Relaxed structures: AgZnInTe3

In AgZnInTe3, a fraction x of the Te atoms was replaced by Se. Every composition used one cell of 12 atoms with 6 of these sites, and the atoms and the lattice relaxed.

AgZnInTe3 (P1), relaxed in r2SCAN:
12
Lattice="-4.7101 -2.2389 -5.7709 -7.4538 2.2387 0.0171 2.744 4.4784 -5.7885" pbc="T T T"
In -5.461 4.478 -9.55
Te -8.221 4.479 -9.022
Zn -8.869 2.24 -7.708
Zn -1.415 4.479 -7.725
Te -3.979 0 -7.21
Te -3.978 4.478 -7.21
Ag -4.738 2.239 -5.764
Ag 2.716 4.478 -5.782
Te -7.525 2.239 -5.384
Te -0.071 4.478 -5.401
In -0.751 2.239 -3.779
Te -3.511 2.239 -3.251

AgZnInTe3 (P1), relaxed in PBEsol:
12
Lattice="-4.6686 -2.2227 -5.7026 -7.3799 2.223 0.01 2.7115 4.447 -5.7135" pbc="T T T"
In -5.415 4.448 -9.435
Te -8.169 4.447 -8.93
Zn -8.787 2.224 -7.619
Zn -1.407 4.448 -7.629
Te -3.951 0 -7.091
Te -3.951 4.446 -7.092
Ag -4.696 2.223 -5.704
Ag 2.684 4.446 -5.714
Te -7.43 2.224 -5.335
Te -0.05 4.447 -5.346
In -0.747 2.224 -3.732
Te -3.501 2.224 -3.227

AgZnInTe3 (P1), relaxed in HISS:
12
Lattice="-4.6976 -2.2308 -5.7626 -7.4364 2.2295 0.0195 2.7388 4.4577 -5.7801" pbc="T T T"
In -5.444 4.457 -9.535
Te -8.175 4.459 -9.005
Zn -8.843 2.229 -7.696
Zn -1.406 4.458 -7.714
Te -3.97 -0.003 -7.224
Te -3.97 4.456 -7.223
Ag -4.732 2.225 -5.752
Ag 2.704 4.455 -5.771
Te -7.526 2.229 -5.353
Te -0.09 4.459 -5.372
In -0.746 2.228 -3.774
Te -3.477 2.231 -3.243

AgZnInTe2Se (P1), relaxed in PBEsol:
12
Lattice="-4.5558 -2.179 -5.5674 -7.2191 2.1729 0.0267 2.6674 4.3529 -5.5929" pbc="T T T"
In -5.262 4.28 -9.241
Te -8.009 4.371 -8.733
Zn -8.7 2.178 -7.448
Zn -1.278 4.345 -7.309
Se -3.853 -0.011 -7.012
Te -3.844 4.361 -6.882
Ag -4.673 -2.063 -5.636
Ag -4.532 2.058 -5.609
Te -7.257 2.166 -5.231
Se -0.044 4.354 -5.162
In -0.64 2.24 -3.644
Te -3.381 2.154 -3.123

AgZnInTe2Se (P1), relaxed in HISS:
12
Lattice="-4.5799 -2.186 -5.6221 -7.2749 2.1758 0.0428 2.7009 4.3608 -5.6614" pbc="T T T"
In -5.28 4.286 -9.334
Te -8.003 4.377 -8.797
Zn -8.746 2.178 -7.521
Zn -1.273 4.353 -7.39
Se -3.858 -0.009 -7.151
Te -3.856 4.362 -7.003
Ag -4.7 -2.068 -5.681
Ag -4.565 2.052 -5.649
Te -7.346 2.169 -5.243
Se -0.089 4.363 -5.183
In -0.637 2.243 -3.687
Te -3.356 2.159 -3.134

Ag2Zn2In2Te3Se3 (P1), relaxed in PBEsol:
12
Lattice="-4.5177 -2.1495 -5.4996 -7.1628 2.1475 0.0281 2.647 4.2995 -5.5287" pbc="T T T"
In -5.193 4.294 -9.195
Te -7.917 4.302 -8.62
Zn -8.548 2.15 -7.243
Zn -1.269 4.29 -7.234
Se -3.796 0.018 -6.933
Te -3.829 4.292 -6.816
Ag -4.612 -2.021 -5.575
Ag -4.649 2.035 -5.525
Se -7.251 2.143 -5.128
Se -0.024 4.297 -5.121
In -0.609 2.147 -3.646
Te -3.354 2.138 -3.098

Ag2Zn2In2Te3Se3 (P1), relaxed in HISS:
12
Lattice="-4.5399 -2.1512 -5.5449 -7.2217 2.1506 0.0473 2.6822 4.3018 -5.592" pbc="T T T"
In -5.215 4.301 -9.269
Te -7.914 4.308 -8.672
Zn -8.596 2.154 -7.302
Zn -1.258 4.296 -7.31
Se -3.797 0.007 -7.06
Te -3.833 4.296 -6.93
Ag -4.652 -2.03 -5.604
Ag -4.674 2.031 -5.565
Se -7.348 2.149 -5.127
Se -0.069 4.303 -5.139
In -0.603 2.149 -3.68
Te -3.321 2.144 -3.106

Ag2Zn2In2TeSe5 (P1), relaxed in PBEsol:
12
Lattice="-4.4017 -2.1012 -5.3916 -6.9866 2.1002 0.0335 2.5853 4.2005 -5.4241" pbc="T T T"
Ag -1.824 2.098 -10.802
In -5.102 4.196 -8.941
Se -7.672 4.203 -8.403
Zn -1.336 4.108 -7.163
Zn -8.306 2.197 -7.139
Se -3.727 4.207 -6.767
Se -3.685 -0.009 -6.739
Ag -4.498 2.098 -5.497
Se -7.064 2.093 -5.012
Se -0.04 4.205 -5.044
In -0.592 2.101 -3.545
Te -3.31 2.1 -3.045

Ag2Zn2In2TeSe5 (P1), relaxed in HISS:
12
Lattice="-4.4202 -2.1057 -5.4385 -7.0348 2.1035 0.0495 2.6152 4.2067 -5.4858" pbc="T T T"
Ag -1.819 2.1 -10.902
In -5.115 4.203 -9.018
Se -7.652 4.211 -8.447
Zn -8.341 2.197 -7.198
Zn -1.327 4.118 -7.243
Se -3.685 -0.007 -6.867
Se -3.731 4.206 -6.887
Ag -4.527 2.092 -5.527
Se -0.087 4.216 -5.061
Se -7.152 2.095 -5.013
In -0.589 2.104 -3.584
Te -3.281 2.105 -3.056

AgZnInSe3 (P1), relaxed in HISS:
12
Lattice="-4.3811 -2.0726 -5.4007 -6.9529 2.0713 0.0326 2.5721 4.1423 -5.432" pbc="T T T"
Ag -1.844 2.067 -10.797
In -5.07 4.142 -8.949
Se -7.589 4.143 -8.395
Zn -8.256 2.071 -7.216
Zn -1.303 4.143 -7.248
Se -3.678 -0.003 -6.834
Se -3.678 4.14 -6.834
Ag -4.416 2.068 -5.364
Se -7.08 2.071 -5.005
Se -0.127 4.143 -5.037
In -0.689 2.071 -3.549
Se -3.208 2.073 -2.995
